Relaxed surfaces of InSbO4 (P21/c)

Miller indices refer to the conventional cell with roughly a = 5.8 Å, b = 4.8 Å, c = 5.7 Å, beta = 111.3°. A slab's termination, or an adsorbate's site, needn't be the most stable one. Unless it was free, the lattice is the bulk crystal's, which may come from another functional.

A (11-1) slab (8 In, 32 O and 8 Sb atoms), relaxed in r2SCAN:
48
Lattice="6.465 0 0 -3.1767 6.7345 0 0 0 27.1574" pbc="T T F"
O 1.803 3.17 7.105
O 4.714 3.59 7.203
In 0.047 3.436 8.19
O -0.174 1.26 8.281
O 0.161 5.63 8.273
Sb 3.217 3.424 8.368
O 3.131 5.495 8.402
In 1.585 0.089 8.625
O 3.366 1.371 8.595
Sb 4.84 0.051 8.709
O 1.708 3.436 9.689
O 4.727 3.535 9.816
O 1.721 6.706 10.632
O 1.442 0.19 10.712
O -0.166 2.102 11.792
In 1.577 3.483 11.772
Sb 4.816 3.482 11.781
O -0.155 4.742 11.787
Sb -0.045 0.113 11.997
O 3.314 2.239 11.954
O 3.331 4.849 11.991
In 3.16 0.119 12.053
O 4.92 0.063 13.226
O 1.425 0.225 13.333
O -1.536 3.422 13.825
O 1.433 3.584 13.931
In 3.193 3.528 15.105
O 3.04 1.408 15.203
Sb -0.067 3.534 15.16
O -0.155 5.532 15.166
Sb 1.537 0.164 15.376
In 4.777 0.164 15.386
O 0.055 1.545 15.365
O 3.332 5.639 15.371
O -1.554 3.457 16.446
O 1.455 3.675 16.525
O 1.626 0.112 17.341
O 4.645 0.21 17.468
Sb 1.514 3.596 18.449
In 4.769 3.558 18.533
O 2.987 2.276 18.562
Sb 3.136 0.222 18.789
O 0.046 4.886 18.755
O 0.062 2.387 18.876
O 3.016 4.751 18.884
In 6.307 0.211 18.967
O 1.639 0.057 19.955
O 4.55 0.477 20.053

A (10-1) slab (6 In, 24 O and 6 Sb atoms), relaxed in r2SCAN:
36
Lattice="4.8014 0 0 0 6.465 0 0 0 28.0105" pbc="T T F"
O 2.967 3.361 7.01
O 3.283 6.272 7.135
In 2.535 1.575 7.998
Sb 2.493 4.834 8.134
O 1.4 6.331 8.856
O 1.341 3.339 8.972
O 3.974 1.753 9.539
O 3.754 4.723 9.634
In 0.038 0.016 10.46
Sb 0.044 3.234 10.47
O 1.067 1.744 11.358
O 0.872 4.746 11.386
O 3.256 0.148 11.883
O 3.48 3.131 11.947
Sb 2.442 1.645 12.826
In 2.44 4.878 12.824
O 1.413 0.16 13.719
O 1.613 3.142 13.754
O 3.813 1.54 14.292
O 4.014 5.023 14.256
Sb 0.041 0.055 15.185
In 0.039 3.287 15.186
O 0.856 1.552 16.127
O 1.079 5.034 16.064
O 3.273 3.419 16.624
O 3.468 6.421 16.653
Sb 2.444 4.931 17.54
In 2.438 1.684 17.55
O 1.354 3.442 18.377
O 1.573 6.412 18.471
O 3.742 4.826 19.038
O 3.801 1.834 19.154
Sb 0.092 3.331 19.876
In 0.134 0.125 20.012
O 0.882 1.893 20.876
O 0.566 4.804 21.001

A (010) slab (6 In, 24 O and 6 Sb atoms), relaxed in r2SCAN:
36
Lattice="5.6914 0 0 -2.0829 5.3643 0 0 0 28.3999" pbc="T T F"
O 0.424 3.479 7.112
O 4.363 1.1 7.174
In 0.843 5.277 8.124
Sb -0.93 2.666 8.198
O -1.086 4.503 8.928
O 3.024 1.997 9.133
O 0.221 1.933 9.607
O 1.834 4.463 9.819
Sb 1.842 2.663 10.587
In -2.055 5.333 10.615
O 1.781 0.895 11.407
O 3.429 3.38 11.603
O 0.576 3.381 11.986
O 4.628 0.887 12.194
Sb -1.005 2.658 13.002
In 0.791 5.341 12.994
O -0.959 4.429 13.811
O 3.097 1.933 14.009
O 0.252 1.933 14.391
O 1.887 4.429 14.589
Sb 1.84 2.658 15.398
In -2.055 5.341 15.406
O 1.783 0.887 16.206
O 3.422 3.381 16.414
O 0.583 3.38 16.797
O 4.627 0.895 16.993
Sb -1.004 2.663 17.812
In 0.79 5.333 17.785
O -1.011 4.463 18.581
O 3.067 1.933 18.793
O 0.178 1.997 19.267
O 1.76 4.503 19.472
Sb 1.916 2.666 20.201
In -2.002 5.277 20.276
O 1.517 1.1 21.226
O 3.27 3.479 21.288
